Relaxed crystal structures

Cu3TiO4 (P2/m), relaxed in r2SCAN+U+rVV10:
{"group": "P2/m", "cell": {"a": 5.416, "b": 2.952, "c": 5.981, "beta": 108.56}, "sites": [["Cu", "1a", 0, 0, 0], ["Cu", "1e", 0.5, 0.5, 0], ["Cu", "1f", 0, 0.5, 0.5], ["Ti", "1g", 0.5, 0, 0.5], ["O", "2m", 0.1133, 0, 0.3282], ["O", "2n", 0.4469, 0.5, 0.6899]]}

TiO(SO4) (P4/n), relaxed in r2SCAN+U+rVV10:
{"group": "P4/n", "origin": 2, "cell": {"a": 6.278, "c": 3.915}, "sites": [["Ti", "2c", 0.25, 0.25, 0.229], ["S", "2b", 0.25, 0.75, 0.5], ["O", "2c", 0.25, 0.25, 0.8008], ["O", "8g", 0.2994, 0.5649, 0.2839]]}

Ti(OH)4 (Fdd2), relaxed in r2SCAN+U+rVV10:
{"group": "Fdd2", "cell": {"a": 10.278, "b": 9.26, "c": 5.502}, "sites": [["Ti", "8a", 0, 0, 0], ["O", "16b", 0.1705, 0.1114, 0.9848], ["O", "16b", 0.0636, 0.8724, 0.2289], ["H", "16b", 0.2347, 0.0302, 0.9723], ["H", "16b", 0.0606, 0.8953, 0.4026]]}

Ti2O3F2 (Cmmm), relaxed in r2SCAN+U+rVV10:
{"group": "Cmmm", "cell": {"a": 3.695, "b": 12.288, "c": 3.917}, "sites": [["Ti", "4i", 0, 0.1469, 0], ["O", "2a", 0, 0, 0], ["O", "4i", 0, 0.3183, 0], ["F", "4j", 0, 0.1518, 0.5]]}

TiO(NO3)2 (P31), relaxed in r2SCAN+U+rVV10:
{"group": "P3_1", "cell": {"a": 6.917, "c": 7.443}, "sites": [["Ti", "3a", 0.1679, 0.9138, 0.1667], ["O", "3a", 0.9436, 0.8455, -0.0078], ["N", "3a", 0.2738, 0.5124, -0.0097], ["N", "3a", 0.606, 0.1563, -0.0468], ["O", "3a", 0.2146, 0.6562, 0.0001], ["O", "3a", 0.4088, 0.1147, -0.0127], ["O", "3a", 0.1435, 0.3154, 0.0045], ["O", "3a", 0.6539, 0.0046, 0.9895], ["O", "3a", 0.4831, 0.5771, 0.9643], ["O", "3a", 0.7433, 0.3329, -0.1063]]}

TiO(NO3)2 (Fdd2), relaxed in r2SCAN+U+rVV10:
{"group": "Fdd2", "cell": {"a": 16.623, "b": 14.033, "c": 3.799}, "sites": [["Ti", "8a", 0, 0, 0], ["O", "8a", 0, 0, 0.443], ["N", "16b", 0.0827, 0.2026, -0.0044], ["O", "16b", 0.0408, 0.1322, 0.8959], ["O", "16b", 0.1387, 0.1858, 0.2174], ["O", "16b", 0.0695, 0.2809, 0.8814]]}

TiO(NO3)2 (Fdd2), relaxed in HSE06:
{"group": "Fdd2", "cell": {"a": 16.94, "b": 14.416, "c": 3.863}, "sites": [["Ti", "8a", 0, 0, 0], ["O", "8a", 0, 0, 0.4262], ["N", "16b", 0.0866, 0.1948, 0.994], ["O", "16b", 0.0464, 0.1252, 0.908], ["O", "16b", 0.1435, 0.1809, 0.1994], ["O", "16b", 0.0711, 0.2695, 0.8808]]}

TiO(NO3)2 (Cmc21), relaxed in r2SCAN+U+rVV10:
{"group": "Cmc2_1", "cell": {"a": 13.258, "b": 5.434, "c": 6.669}, "sites": [["Ti", "4a", 0, -0.0133, 0], ["O", "4a", 0, 0.8575, 0.2416], ["N", "8b", 0.1487, 0.3075, 0.2371], ["O", "8b", 0.1074, 0.2387, 0.0727], ["O", "8b", 0.1077, 0.2503, 0.4048], ["O", "8b", 0.2238, 0.4283, 0.2341]]}

TiO(NO3)2 (C2/c), relaxed in r2SCAN+U+rVV10:
{"group": "C2/c", "cell": {"a": 12.446, "b": 7.787, "c": 5.512, "beta": 90.72}, "sites": [["Ti", "4e", 0, 0.1478, 0.25], ["O", "4a", 0, 0, 0], ["N", "8f", 0.8438, 0.3409, 0.3406], ["O", "8f", 0.8507, 0.2318, 0.1624], ["O", "8f", 0.9306, 0.3499, 0.4657], ["O", "8f", 0.7642, 0.4201, 0.3814]]}

TiO(NO3)2 (Imm2), relaxed in r2SCAN+U+rVV10:
{"group": "Imm2", "cell": {"a": 14.749, "b": 5.211, "c": 3.756}, "sites": [["Ti", "2a", 0, 0, 0], ["O", "2a", 0, 0, 0.4528], ["N", "4c", 0.1673, 0, 0.9179], ["O", "8e", 0.119, 0.2067, 0.9386], ["O", "4c", 0.2474, 0, 0.8844]]}

TiO(NO3)2 (I212121), relaxed in r2SCAN+U+rVV10:
{"group": "I2_12_12_1", "cell": {"a": 9.189, "b": 5.595, "c": 9.721}, "sites": [["Ti", "4c", 0, 0.25, 0.3589], ["O", "4a", 0.0505, 0, 0.25], ["N", "4c", 0, 0.25, 0.6195], ["O", "4c", 0, 0.25, 0.7412], ["O", "8d", 0.9672, 0.4336, 0.5446], ["N", "4b", 0.25, 0.507, 0], ["O", "4b", 0.25, 0.2946, 0], ["O", "8d", 0.2079, 0.3698, 0.3948]]}
